Relaxed point defects in CaGa2O4 (P21/c)

Each is one defect in a periodic cell, named by the atoms that it adds and removes. Nearby atoms may have rearranged, and its site needn't be the most stable one. Unless it was free, the lattice is the bulk crystal's, which may come from another functional.

Mn in place of one Ga atom (Ca16Ga31MnO64, charge +3, atomic moments summing to 2.8 μB), loosely relaxed in r2SCAN:
112
Lattice="7.9661 -8.8084 -0.0104 -7.9661 -8.8084 0.0104 -7.0842 0 -10.5406" pbc="T T T"
O -4.953 -13.95 -10.12
O -5.403 -8.153 -10.077
O -4.869 -5.058 -10.142
O -3.258 -10.287 -9.969
O -13.387 -8.156 -10.032
O -11.233 -10.273 -9.888
O -6.116 -11.044 -9.795
O -6.114 -2.225 -9.807
Ga -9.585 -9.615 -9.362
Ga -1.617 -9.644 -9.412
Ga -4.886 -9.771 -9.303
Ca -7.201 -15.763 -9.18
Ga -9.101 -12.681 -9.169
Ga -12.882 -9.761 -9.245
Ga -9.085 -3.898 -9.158
Ga -5.851 -12.721 -9.102
Ca -7.191 -6.982 -9.143
Ca -3.507 -6.677 -9.089
Ga -5.856 -3.897 -9.107
Ca -11.495 -6.71 -9.014
O -7.501 -13.464 -8.679
O -7.48 -4.709 -8.725
O -9.433 -8.004 -8.454
O -1.532 -8.016 -8.507
O -9.1 -11.038 -8.282
O -1.122 -11.045 -8.307
O -2.336 -13.708 -8.194
O -2.326 -4.891 -8.184
O -4.37 -9.431 -7.555
O -5.494 -15.431 -7.526
O -12.37 -9.373 -7.5
O -5.351 -6.656 -7.509
O -5.185 -12.418 -7.353
O -5.235 -3.595 -7.366
O 0.79 -8.997 -7.188
O -7.116 -9.022 -7.074
Ca -3.062 -11.195 -6.946
Ca -3.127 -2.365 -6.939
Ca -7.376 -11.305 -6.757
Ga -0.896 -8.358 -6.784
Ca 0.568 -11.279 -6.677
Ga -8.804 -8.34 -6.721
Ga -5.476 -8.305 -6.629
Ga 2.394 -8.267 -6.638
Ga -1.757 -14.188 -6.502
Ga -4.961 -14.029 -6.498
Ga -1.696 -5.307 -6.512
Ga -5.15 -5.188 -6.438
O -8.576 -6.688 -5.955
O -0.743 -6.737 -5.933
O -3.398 -14.605 -5.759
O -1.226 -12.558 -5.746
O -9.685 -9.625 -5.738
O -1.724 -9.621 -5.728
O -3.416 -5.446 -5.681
O -0.976 -3.819 -5.678
O -3.648 -3.345 -4.857
O -5.866 -13.703 -4.782
O -5.218 -8.09 -4.824
O 2.464 -7.94 -4.828
O -6.035 -5.054 -4.821
O -3.779 -11.893 -4.71
O 1.616 -10.906 -4.621
O -6.349 -10.987 -4.447
Ga -1.977 -12.417 -4.092
Mn -5.295 -12.262 -4.059
Ga -1.929 -3.657 -4.105
Ga -5.373 -3.515 -4.038
Ga -9.5 -9.381 -3.937
Ga -1.593 -9.329 -3.925
Ca 0.248 -6.404 -3.859
Ga 1.727 -9.278 -3.797
Ca -7.727 -6.333 -3.821
Ca -3.932 -15.365 -3.688
Ga -6.133 -9.207 -3.731
Ca -3.974 -6.418 -3.606
O -7.857 -8.681 -3.439
O 0.036 -8.673 -3.336
O -1.96 -14 -3.17
O -1.87 -5.245 -3.164
O -1.705 -10.975 -3.022
O 5.328 -8.254 -3.036
O -2.721 -8.232 -2.982
O -1.679 -2.197 -3.038
O -4.892 -12.605 -2.43
O -5.96 -6.592 -2.256
O 2.026 -6.546 -2.299
O -4.789 -3.914 -2.344
O 2.417 -9.578 -2.089
O -5.544 -9.586 -2.022
O 0.367 -12.927 -1.883
O 0.369 -4.1 -1.861
Ca 4.411 -10.938 -1.512
Ca -3.521 -10.834 -1.457
Ga -1.269 -13.695 -1.443
Ga 1.958 -13.74 -1.387
Ca 0.118 -10.622 -1.394
Ga 1.907 -4.953 -1.379
Ga -1.256 -4.906 -1.425
Ca 0.107 -1.819 -1.374
Ga -2.167 -7.834 -1.254
Ga 5.794 -7.846 -1.285
Ga 2.52 -7.964 -1.177
Ga -5.445 -7.954 -1.11
O -0.945 -15.377 -0.793
O -0.92 -6.583 -0.757
O 4.159 -7.274 -0.677
O -3.797 -7.302 -0.583
O -1.67 -9.453 -0.473
O 6.314 -9.443 -0.503
O -2.247 -12.524 -0.434
O -2.199 -3.71 -0.423

Ag in place of one Ga atom (AgCa16Ga31O64, charge -2), loosely relaxed in r2SCAN:
112
Lattice="7.9661 -8.8084 -0.0104 -7.9661 -8.8084 0.0104 -7.0842 0 -10.5406" pbc="T T T"
O -4.884 -13.97 -10.108
O -3.31 -10.243 -10.065
O -5.015 -5.145 -10.109
O -13.399 -8.192 -10.04
O -11.208 -10.285 -9.934
O -6.084 -11.088 -9.782
O -5.46 -8.135 -9.809
O -6.112 -2.207 -9.726
Ga -9.549 -9.657 -9.368
Ga -1.677 -9.681 -9.438
Ga -4.909 -9.76 -9.256
Ca -3.583 -6.731 -9.276
Ga -9.058 -12.708 -9.161
Ga -12.832 -9.771 -9.237
Ca -7.219 -15.797 -9.14
Ga -5.8 -12.756 -9.08
Ca -7.135 -6.876 -9.144
Ga -9.134 -3.93 -9.147
Ga -5.824 -3.898 -9.075
Ca -11.508 -6.772 -8.965
O -7.455 -13.503 -8.692
O -7.491 -4.575 -8.584
O -1.574 -8.055 -8.541
O -9.434 -8.051 -8.438
O -9.087 -11.066 -8.262
O -1.244 -11.068 -8.304
O -2.296 -4.991 -8.304
O -2.31 -13.82 -8.192
O -5.464 -15.452 -7.52
O -4.355 -9.45 -7.489
O -12.314 -9.327 -7.515
O -5.44 -6.598 -7.462
O -5.112 -12.46 -7.37
O -5.11 -3.602 -7.371
O 0.79 -9.011 -7.282
O -7.096 -9.056 -7.051
Ca 0.553 -11.402 -6.798
Ca -3.113 -11.184 -6.793
Ga -0.895 -8.358 -6.823
Ca -3.103 -2.315 -6.771
Ga -8.755 -8.336 -6.713
Ca -7.351 -11.368 -6.6
Ga -5.47 -8.265 -6.628
Ga 2.38 -8.291 -6.639
Ga -1.792 -5.361 -6.565
Ga -1.814 -14.203 -6.441
Ga -5.036 -14.05 -6.39
Ga -5.029 -5.175 -6.362
O -0.613 -6.689 -6.124
O -8.561 -6.674 -5.964
O -1.205 -3.765 -5.787
O -3.433 -14.615 -5.665
O -1.216 -12.588 -5.736
O -9.645 -9.571 -5.692
O -1.743 -9.545 -5.718
O -3.375 -5.683 -5.705
O -6.094 -13.67 -4.934
O 1.497 -10.916 -4.88
O -5.323 -7.996 -4.807
O 2.461 -8 -4.835
O -5.936 -4.922 -4.768
O -3.715 -11.752 -4.683
O -3.67 -2.857 -4.625
O -6.498 -10.888 -4.505
Ga -2.084 -12.401 -4.1
Ga -2.043 -3.587 -4.134
Ga -5.359 -12.237 -4.004
Ca 0.326 -6.35 -4.018
Ga -9.478 -9.366 -3.876
Ga 1.672 -9.377 -3.876
Ga -1.582 -9.335 -3.903
Ca -7.626 -6.243 -3.863
Ga -5.354 -3.283 -3.936
Ga -6.213 -9.232 -3.789
Ca -3.978 -6.335 -3.622
Ca -4.014 -15.323 -3.452
O 0.041 -8.64 -3.38
O -7.889 -8.549 -3.385
O -1.875 -13.997 -3.178
O -1.806 -5.179 -3.2
O -1.618 -10.979 -3.008
O 5.247 -8.355 -2.97
O -2.708 -8.202 -2.973
O -1.504 -2.209 -3.005
O 1.888 -6.396 -2.475
O 2.308 -10.371 -2.434
O -4.63 -4.119 -2.377
O -4.796 -12.646 -2.29
O -5.939 -6.626 -2.242
O -5.561 -9.592 -2.057
O 0.451 -12.981 -1.885
O 0.399 -3.998 -1.655
Ca 4.431 -10.932 -1.631
Ca -3.528 -10.906 -1.524
Ga -1.216 -4.838 -1.455
Ga 2.048 -13.772 -1.384
Ga -1.213 -13.728 -1.445
Ca 0.139 -10.702 -1.381
Ag 2.402 -8.285 -1.397
Ga 1.975 -4.958 -1.397
Ca 0.157 -1.771 -1.357
Ga 5.761 -7.773 -1.257
Ga -2.164 -7.824 -1.236
Ga -5.441 -7.993 -1.123
O 4.275 -6.821 -0.864
O -0.839 -15.398 -0.781
O -1.032 -6.5 -0.682
O -1.634 -9.437 -0.469
O 6.306 -9.398 -0.487
O -3.808 -7.378 -0.527
O -2.073 -12.454 -0.436
O -2.226 -3.7 -0.406

Ag in place of one Ga atom (AgCa16Ga31O64), loosely relaxed in r2SCAN:
112
Lattice="7.9661 -8.8084 -0.0104 -7.9661 -8.8084 0.0104 -7.0842 0 -10.5406" pbc="T T T"
O -4.882 -13.974 -10.091
O -11.259 -10.207 -10.132
O -3.283 -10.193 -10.071
O -13.431 -8.215 -10.113
O -5.457 -8.209 -10.086
O -4.889 -5.136 -10.133
O -6.112 -2.267 -9.783
O -6.105 -11.06 -9.699
Ga -9.627 -9.666 -9.453
Ga -1.642 -9.702 -9.378
Ga -12.854 -9.801 -9.312
Ga -4.876 -9.781 -9.262
Ga -9.108 -12.739 -9.187
Ca -7.229 -6.994 -9.168
Ca -7.201 -15.792 -9.135
Ga -5.803 -12.762 -9.08
Ga -5.838 -3.95 -9.098
Ga -9.14 -3.95 -9.113
Ca -11.521 -6.775 -9.036
Ca -3.539 -6.748 -9.048
O -7.479 -13.477 -8.68
O -7.494 -4.687 -8.694
O -9.523 -8.058 -8.513
O -1.496 -8.07 -8.486
O -9.206 -11.073 -8.337
O -2.295 -5.011 -8.253
O -2.322 -13.868 -8.194
O -1.277 -11.107 -8.238
O -12.3 -9.364 -7.597
O -5.458 -6.622 -7.565
O -5.424 -15.457 -7.485
O -4.345 -9.336 -7.546
O -5.178 -12.437 -7.351
O -5.169 -3.622 -7.372
O -7.18 -8.936 -7.253
O 0.84 -9.043 -7.17
Ca -7.424 -11.354 -6.807
Ga -8.871 -8.327 -6.784
Ga -0.837 -8.345 -6.752
Ca -3.122 -2.358 -6.806
Ga -5.559 -8.264 -6.659
Ca 0.512 -11.343 -6.646
Ca -3.218 -11.1 -6.596
Ga 2.46 -8.318 -6.645
Ga -1.772 -5.366 -6.513
Ga -1.94 -14.134 -6.413
Ga -5.241 -14.011 -6.353
Ga -5.044 -5.226 -6.431
O -0.608 -6.687 -6.02
O -8.804 -6.705 -5.923
O -1.233 -3.739 -5.79
O -1.308 -12.52 -5.717
O -9.669 -9.596 -5.728
O -1.676 -9.584 -5.701
O -3.404 -5.735 -5.742
O -3.575 -14.173 -5.527
O -6.111 -10.71 -5.101
O -6.388 -13.709 -4.909
O -5.448 -7.896 -4.861
O 2.682 -8.053 -4.847
O -5.989 -4.982 -4.849
O -3.698 -2.881 -4.655
O 1.485 -10.918 -4.591
Ag -5.268 -12.205 -4.063
O -3.531 -11.232 -4.103
Ga -2.062 -3.578 -4.138
Ga -1.972 -12.367 -3.999
Ga -5.341 -3.435 -4.04
Ga -9.497 -9.378 -3.916
Ga -1.512 -9.378 -3.881
Ga -6.148 -9.305 -3.899
Ca -7.612 -6.402 -3.946
Ga 1.746 -9.269 -3.825
Ca 0.183 -6.314 -3.839
Ca -3.97 -6.431 -3.654
Ca -3.94 -15.263 -3.544
O -7.843 -8.709 -3.44
O 0.089 -8.567 -3.435
O -1.76 -14.014 -3.186
O -1.888 -5.154 -3.166
O 5.327 -8.264 -2.987
O -2.68 -8.247 -3.01
O -1.541 -2.202 -3.01
O -1.326 -10.99 -2.949
O -4.511 -13.141 -2.415
O 1.937 -6.664 -2.282
O -5.971 -6.616 -2.26
O -4.766 -3.952 -2.343
O -5.563 -9.653 -2.152
O 2.408 -9.63 -2.104
O 0.461 -4.099 -1.789
O 0.445 -12.914 -1.675
Ca -3.489 -10.969 -1.671
Ca 4.441 -10.939 -1.594
Ga 2.028 -13.788 -1.364
Ga -1.19 -13.717 -1.424
Ga 2.029 -5.013 -1.415
Ga -1.216 -4.841 -1.433
Ca 0.149 -1.805 -1.375
Ca 0.226 -10.626 -1.314
Ga -2.177 -7.836 -1.27
Ga -5.445 -8.043 -1.191
Ga 2.503 -8.027 -1.168
Ga 5.788 -7.871 -1.232
O -0.977 -6.54 -0.769
O -0.983 -15.393 -0.699
O 4.131 -7.296 -0.667
O -3.83 -7.319 -0.644
O 6.334 -9.467 -0.454
O -1.6 -9.422 -0.486
O -2.208 -12.537 -0.45
O -2.2 -3.701 -0.39

Ag in place of one Ga atom (AgCa16Ga31O64, charge +2), loosely relaxed in r2SCAN:
112
Lattice="7.9661 -8.8084 -0.0104 -7.9661 -8.8084 0.0104 -7.0842 0 -10.5406" pbc="T T T"
O -4.781 -5.15 -10.167
O -4.998 -14.024 -10.108
O -11.188 -10.134 -10.045
O -3.201 -10.129 -9.99
O -13.384 -8.146 -10.036
O -5.97 -11.108 -9.889
O -5.68 -8.18 -9.753
O -5.979 -2.281 -9.78
Ga -9.552 -9.646 -9.361
Ga -1.523 -9.624 -9.418
Ga -12.81 -9.753 -9.269
Ga -4.869 -9.773 -9.297
Ga -9.082 -12.69 -9.163
Ca -7.177 -15.68 -9.096
Ga -5.789 -12.733 -9.072
Ga -5.726 -3.961 -9.091
Ga -9.049 -3.901 -9.132
Ca -11.485 -6.715 -8.971
Ca -3.64 -6.83 -8.912
Ca -7.368 -6.921 -8.843
O -7.409 -4.632 -8.688
O -7.462 -13.4 -8.614
O -1.491 -8.014 -8.518
O -9.476 -8.047 -8.41
O -1.112 -11.043 -8.302
O -2.303 -5.006 -8.308
O -2.228 -13.802 -8.197
O -9.149 -11.061 -8.245
O -4.341 -9.302 -7.552
O -5.43 -15.405 -7.516
O -12.268 -9.355 -7.543
O -5.492 -6.625 -7.457
O -5.058 -12.389 -7.399
O -5.097 -3.643 -7.349
O 0.874 -9.05 -7.188
O -7.161 -9.081 -7.091
Ca -3.068 -11.093 -6.859
Ga -0.798 -8.349 -6.802
Ca -3.107 -2.351 -6.794
Ca 0.607 -11.365 -6.681
Ga -8.822 -8.38 -6.688
Ga 2.476 -8.26 -6.688
Ca -7.385 -11.408 -6.591
Ga -5.566 -8.3 -6.599
Ga -1.756 -5.385 -6.58
Ga -1.773 -14.192 -6.45
Ga -4.989 -13.975 -6.421
Ga -4.98 -5.221 -6.382
O -0.511 -6.66 -6.17
O -8.529 -6.702 -6.001
O -3.348 -5.861 -5.789
O -3.403 -14.605 -5.713
O -1.121 -12.631 -5.686
O -9.674 -9.61 -5.653
O -1.661 -9.544 -5.721
O -1.176 -3.839 -5.712
O -6.046 -13.577 -4.961
O 2.606 -8.036 -4.869
O -3.693 -11.677 -4.763
O -5.561 -7.932 -4.785
O -5.847 -4.975 -4.774
O -3.658 -2.913 -4.646
O 1.445 -10.945 -4.542
O -6.589 -10.798 -4.439
Ga -2.106 -12.391 -4.13
Ga -5.336 -12.109 -4.075
Ca 0.285 -6.138 -4.108
Ga -2.048 -3.633 -4.088
Ga -5.3 -3.393 -3.985
Ga -9.578 -9.463 -3.868
Ga -1.522 -9.337 -3.91
Ga 1.654 -9.255 -3.923
Ca -7.584 -6.137 -3.94
Ca -3.98 -15.408 -3.652
Ga -6.317 -9.16 -3.673
Ca -3.962 -6.492 -3.675
O 0.067 -8.493 -3.399
O -2.015 -14.01 -3.186
O -8.07 -8.529 -3.067
O -1.871 -5.235 -3.143
O -1.575 -10.988 -3.035
O -1.534 -2.25 -2.956
O 5.234 -8.364 -2.88
O -2.713 -8.307 -2.942
O 1.941 -6.243 -2.532
O -4.795 -12.481 -2.336
O 2.393 -9.696 -2.166
O -5.911 -6.588 -2.244
O -4.828 -3.8 -2.244
O 0.366 -13.093 -1.974
O -5.559 -9.51 -2.023
O 0.377 -4.053 -1.678
Ga -1.438 -16.85 -1.589
Ca -3.498 -10.773 -1.588
O 2.866 -8.498 -1.597
Ga -1.316 -13.705 -1.494
Ca 4.499 -10.915 -1.496
Ga 1.996 -13.748 -1.372
Ga -1.215 -4.901 -1.419
Ga 2.044 -4.753 -1.411
Ca 0.299 -1.873 -1.352
Ca 0.026 -10.855 -1.337
Ga -2.122 -7.859 -1.238
Ga -5.364 -7.921 -1.078
Ag 1.233 -7.497 -1.096
O -0.762 -6.633 -0.756
O -1.182 -15.342 -0.651
O -3.712 -7.219 -0.574
O 6.505 -9.487 -0.472
O -2.046 -12.39 -0.443
O -1.557 -9.423 -0.431
O -2.264 -3.82 -0.39

Ag in place of one Ga atom (AgCa16Ga31O64, charge +4), loosely relaxed in r2SCAN:
112
Lattice="7.9661 -8.8084 -0.0104 -7.9661 -8.8084 0.0104 -7.0842 0 -10.5406" pbc="T T T"
O -3.151 -9.71 -10.421
O -5.231 -8.095 -10.277
O -11.148 -9.485 -10.186
O -4.963 -14.02 -10.058
O -13.614 -8.112 -10.011
O -5.077 -5.3 -10.032
O -5.685 -2.34 -9.95
O -5.826 -11.099 -9.948
Ga -1.454 -9.528 -9.473
Ga -4.802 -9.726 -9.419
Ga -9.343 -9.527 -9.286
Ga -9.14 -12.665 -9.203
Ga -12.991 -9.64 -9.236
Ca -7.237 -6.693 -9.154
Ga -9.088 -3.835 -9.229
Ca -7.286 -15.534 -9.066
Ga -5.745 -12.699 -9.045
Ga -5.711 -3.913 -9.016
Ca -3.536 -6.782 -8.895
Ca -11.539 -6.775 -8.834
O -7.472 -13.214 -8.608
O -7.45 -4.413 -8.577
O -1.424 -7.988 -8.47
O -2.216 -13.815 -8.365
O -1.41 -10.998 -8.401
O -9.364 -7.934 -8.398
O -9.402 -11.034 -8.308
O -2.231 -5.041 -8.315
O -4.348 -9.29 -7.704
O -12.296 -9.265 -7.602
O -5.572 -15.426 -7.495
O -5.573 -6.68 -7.528
O -5.119 -12.408 -7.31
O -5.09 -3.629 -7.29
O -7.208 -9.178 -7.072
O 0.828 -9.15 -7.133
Ca -7.438 -11.459 -6.657
Ca -3.162 -11.056 -6.725
Ga -5.603 -8.346 -6.674
Ga -0.802 -8.33 -6.738
Ca -3.181 -2.24 -6.675
Ga -1.728 -14.149 -6.602
Ca 0.519 -11.416 -6.637
Ga -8.776 -8.266 -6.637
Ga 2.383 -8.274 -6.645
Ga -1.771 -5.393 -6.558
Ga -5.015 -14.031 -6.409
Ga -5.049 -5.279 -6.42
O -0.516 -6.642 -6.058
O -3.36 -14.746 -5.993
O -8.461 -6.575 -6.011
O -3.4 -5.934 -5.901
O -1.303 -12.53 -5.791
O -1.299 -3.76 -5.794
O -1.768 -9.487 -5.696
O -9.852 -9.37 -5.624
O -5.478 -8.149 -4.851
O 2.563 -8.089 -4.838
O -5.864 -5.047 -4.781
O -5.811 -13.892 -4.738
O -3.772 -11.714 -4.599
O -6.664 -11.026 -4.477
O 1.366 -10.992 -4.505
O -3.721 -2.825 -4.514
Ga -2.108 -12.376 -4.13
Ga -2.089 -3.628 -4.14
Ga -5.373 -3.451 -3.965
Ca -3.873 -15.355 -3.87
Ga -5.402 -12.261 -3.941
Ga -1.579 -9.341 -3.892
Ca 0.365 -6.287 -3.933
Ca -7.647 -6.179 -3.877
Ga -9.619 -9.381 -3.826
Ga -6.457 -9.321 -3.829
Ga 1.636 -9.3 -3.831
Ca -4.018 -6.579 -3.799
O -8.087 -8.451 -3.368
O 0.001 -8.539 -3.357
O -1.966 -14.006 -3.228
O -2.018 -5.248 -3.242
O -1.609 -10.987 -3.008
O -1.505 -2.235 -3.04
O -2.823 -8.368 -2.882
O 5.034 -8.431 -2.68
O 2.403 -6.737 -2.252
O -4.933 -12.616 -2.173
O 2.327 -9.786 -2.156
O -5.813 -6.598 -2.196
O -4.821 -3.93 -2.249
O -5.834 -9.65 -2.081
O 0.386 -12.989 -1.966
O 0.41 -4.606 -1.998
Ca 4.483 -11.033 -1.744
Ca -3.597 -10.853 -1.667
Ga -1.305 -13.619 -1.515
Ca 0.19 -10.716 -1.468
Ga -1.344 -4.975 -1.534
Ca 0.17 -2.186 -1.402
Ga 1.942 -13.754 -1.324
Ga 2.074 -5.112 -1.309
Ag 3.209 -8.239 -1.222
Ga -5.847 -8.068 -1.162
Ga -2.143 -7.995 -1.24
Ga 6.104 -7.806 -1.22
O -0.777 -15.237 -0.791
O -2.209 -12.411 -0.47
O 4.529 -6.976 -0.464
O -1.469 -6.495 -0.53
O -1.953 -3.558 -0.513
O -1.428 -9.443 -0.376
O 6.655 -9.384 -0.45
O -3.983 -8.15 -0.339

Ag in place of one Ga atom (AgCa16Ga31O64, charge -1, atomic moments summing to 0.9 μB), loosely relaxed in r2SCAN:
112
Lattice="7.9661 -8.8084 -0.0104 -7.9661 -8.8084 0.0104 -7.0842 0 -10.5406" pbc="T T T"
O -3.296 -9.92 -10.228
O -4.918 -13.98 -10.107
O -5.006 -5.155 -10.087
O -11.219 -10.285 -9.951
O -13.411 -8.189 -10.042
O -6.011 -11.1 -9.811
O -5.514 -8.111 -9.848
O -6.108 -2.235 -9.758
Ga -1.637 -9.599 -9.456
Ga -9.571 -9.657 -9.369
Ga -12.846 -9.778 -9.263
Ga -4.924 -9.714 -9.291
Ca -7.213 -15.772 -9.166
Ga -9.088 -12.706 -9.155
Ga -9.126 -3.892 -9.177
Ga -5.813 -12.758 -9.069
Ca -7.183 -6.883 -9.141
Ca -3.612 -6.742 -9.129
Ga -5.825 -3.905 -9.058
Ca -11.521 -6.774 -8.967
O -7.476 -13.483 -8.682
O -7.504 -4.553 -8.58
O -1.519 -8.008 -8.5
O -9.446 -8.051 -8.441
O -9.105 -11.062 -8.26
O -1.315 -11.032 -8.347
O -2.314 -4.971 -8.259
O -2.302 -13.801 -8.25
O -5.501 -15.466 -7.522
O -12.325 -9.35 -7.537
O -4.345 -9.443 -7.536
O -5.452 -6.637 -7.474
O -5.154 -12.465 -7.34
O -5.134 -3.614 -7.343
O 0.795 -9.059 -7.209
O -7.116 -9.079 -7.04
Ca 0.525 -11.381 -6.76
Ca -3.131 -11.173 -6.775
Ga -0.865 -8.343 -6.777
Ca -3.11 -2.329 -6.789
Ga -8.776 -8.343 -6.716
Ca -7.381 -11.361 -6.613
Ga -5.486 -8.302 -6.634
Ga 2.394 -8.306 -6.643
Ga -1.783 -14.197 -6.508
Ga -1.771 -5.372 -6.534
Ga -5.042 -14.069 -6.401
Ga -5.023 -5.218 -6.394
O -8.544 -6.67 -5.997
O -0.595 -6.685 -6.041
O -3.406 -14.66 -5.779
O -1.23 -12.58 -5.768
O -1.198 -3.77 -5.761
O -9.686 -9.562 -5.691
O -1.746 -9.554 -5.719
O -3.377 -5.714 -5.717
O -5.964 -13.803 -4.825
O -5.294 -8.079 -4.817
O 2.53 -8.069 -4.836
O -5.939 -5.023 -4.798
O -3.715 -11.758 -4.665
O 1.432 -10.988 -4.723
O -3.701 -2.869 -4.631
O -6.521 -10.952 -4.491
Ga -2.063 -12.384 -4.117
Ga -2.068 -3.593 -4.132
Ga -5.347 -12.266 -3.981
Ga -5.366 -3.419 -4.02
Ga -9.49 -9.364 -3.882
Ga 1.648 -9.368 -3.863
Ga -1.59 -9.333 -3.905
Ca -7.663 -6.272 -3.866
Ca 0.332 -6.332 -3.919
Ga -6.224 -9.281 -3.797
Ca -3.993 -6.419 -3.651
Ca -3.98 -15.311 -3.63
O -7.891 -8.562 -3.423
O 0.024 -8.592 -3.424
O -1.888 -13.989 -3.199
O -1.885 -5.188 -3.196
O -1.601 -10.977 -3.01
O 5.273 -8.3 -2.958
O -2.735 -8.241 -2.957
O -1.543 -2.202 -3.008
O 2.035 -6.546 -2.386
O -4.725 -4.018 -2.36
O -4.797 -12.672 -2.262
O 2.25 -10.024 -2.25
O -5.954 -6.604 -2.251
O -5.595 -9.603 -2.052
O 0.43 -12.928 -1.891
O 0.417 -4.142 -1.798
Ca 4.402 -10.933 -1.683
Ga -1.227 -13.668 -1.47
Ca -3.536 -10.896 -1.54
Ga -1.247 -4.857 -1.471
Ga 1.997 -13.76 -1.379
Ca 0.135 -10.65 -1.367
Ga 2.016 -5.013 -1.374
Ca 0.157 -1.867 -1.379
Ag 2.864 -8.21 -1.279
Ga 5.854 -7.753 -1.27
Ga -2.199 -7.831 -1.226
Ga -5.475 -7.99 -1.136
O -0.813 -15.333 -0.814
O 4.355 -6.822 -0.708
O -1.061 -6.503 -0.687
O -1.643 -9.432 -0.461
O 6.417 -9.344 -0.469
O -3.842 -7.366 -0.54
O -2.118 -12.453 -0.427
O -2.176 -3.635 -0.441

Ag in place of one Ga atom (AgCa16Ga31O64, charge +1, atomic moments summing to 0.9 μB), loosely relaxed in r2SCAN:
112
Lattice="7.9661 -8.8084 -0.0104 -7.9661 -8.8084 0.0104 -7.0842 0 -10.5406" pbc="T T T"
O -3.296 -9.698 -10.371
O -4.961 -13.999 -10.094
O -5.031 -5.205 -10.054
O -11.227 -10.287 -9.969
O -13.44 -8.184 -10.042
O -5.434 -8.077 -9.965
O -5.933 -11.109 -9.854
O -6.096 -2.262 -9.789
Ga -1.589 -9.529 -9.467
Ga -9.596 -9.636 -9.373
Ga -12.857 -9.776 -9.289
Ga -4.903 -9.735 -9.309
Ga -9.078 -12.659 -9.167
Ga -9.13 -3.867 -9.203
Ca -7.184 -15.704 -9.145
Ca -7.258 -6.824 -9.13
Ga -5.796 -12.755 -9.039
Ca -3.548 -6.692 -8.969
Ga -5.825 -3.905 -9.042
Ca -11.533 -6.784 -8.946
O -7.474 -13.417 -8.642
O -7.519 -4.532 -8.58
O -9.441 -8.027 -8.451
O -1.476 -7.973 -8.48
O -1.419 -11.004 -8.405
O -2.296 -13.793 -8.298
O -9.116 -11.029 -8.256
O -2.299 -4.921 -8.261
O -4.322 -9.371 -7.61
O -12.329 -9.349 -7.562
O -5.523 -15.46 -7.497
O -5.488 -6.657 -7.515
O -5.16 -12.443 -7.307
O -5.148 -3.621 -7.324
O -7.113 -9.089 -7.12
O 0.796 -9.09 -7.136
Ca -3.115 -2.312 -6.798
Ca 0.525 -11.371 -6.691
Ca -3.145 -11.146 -6.744
Ga -8.77 -8.334 -6.73
Ga -0.845 -8.322 -6.738
Ga -1.756 -14.186 -6.563
Ca -7.41 -11.364 -6.615
Ga -5.514 -8.307 -6.636
Ga 2.408 -8.313 -6.642
Ga -1.757 -5.362 -6.543
Ga -5.034 -14.063 -6.392
Ga -5.028 -5.239 -6.413
O -8.506 -6.651 -6.038
O -0.566 -6.653 -6.03
O -3.377 -14.681 -5.853
O -1.247 -12.568 -5.784
O -3.381 -5.806 -5.802
O -1.203 -3.77 -5.754
O -9.693 -9.534 -5.692
O -1.78 -9.53 -5.724
O -5.344 -8.112 -4.828
O 2.594 -8.105 -4.829
O -5.907 -5.032 -4.801
O -5.875 -13.882 -4.744
O -3.736 -11.767 -4.643
O 1.408 -10.98 -4.584
O -3.704 -2.867 -4.622
O -6.555 -10.983 -4.461
Ga -2.076 -12.396 -4.127
Ga -2.072 -3.6 -4.138
Ga -5.356 -3.44 -4.013
Ga -5.359 -12.279 -3.943
Ga -9.518 -9.366 -3.884
Ga -1.613 -9.333 -3.908
Ca 0.304 -6.278 -3.902
Ca -7.647 -6.25 -3.89
Ca -3.934 -15.321 -3.752
Ga -6.282 -9.294 -3.782
Ga 1.613 -9.306 -3.848
Ca -3.998 -6.485 -3.702
O -0.012 -8.524 -3.482
O -7.944 -8.529 -3.414
O -1.912 -14.013 -3.212
O -1.941 -5.206 -3.212
O -1.601 -10.985 -3.028
O -1.53 -2.21 -3.023
O 5.19 -8.357 -2.89
O -2.78 -8.29 -2.938
O 2.202 -6.725 -2.25
O -5.938 -6.6 -2.261
O -4.775 -3.926 -2.304
O -4.794 -12.723 -2.227
O 2.174 -9.801 -2.125
O -5.647 -9.613 -2.047
O 0.42 -12.962 -1.936
O 0.445 -4.326 -1.94
Ca 4.472 -10.957 -1.717
Ca -3.553 -10.882 -1.558
Ga -1.241 -13.652 -1.497
Ga -1.261 -4.909 -1.5
Ga 1.985 -13.768 -1.371
Ca 0.065 -10.722 -1.37
Ca 0.168 -1.967 -1.392
Ga 5.935 -7.782 -1.279
Ga 2.048 -5.065 -1.335
Ag 3.011 -8.227 -1.185
Ga -2.229 -7.855 -1.219
Ga -5.496 -7.993 -1.133
O -0.857 -15.3 -0.778
O -1.067 -6.536 -0.694
O 4.379 -6.924 -0.564
O 6.452 -9.377 -0.488
O -3.86 -7.389 -0.519
O -2.087 -3.609 -0.481
O -2.086 -12.416 -0.444
O -1.626 -9.434 -0.449
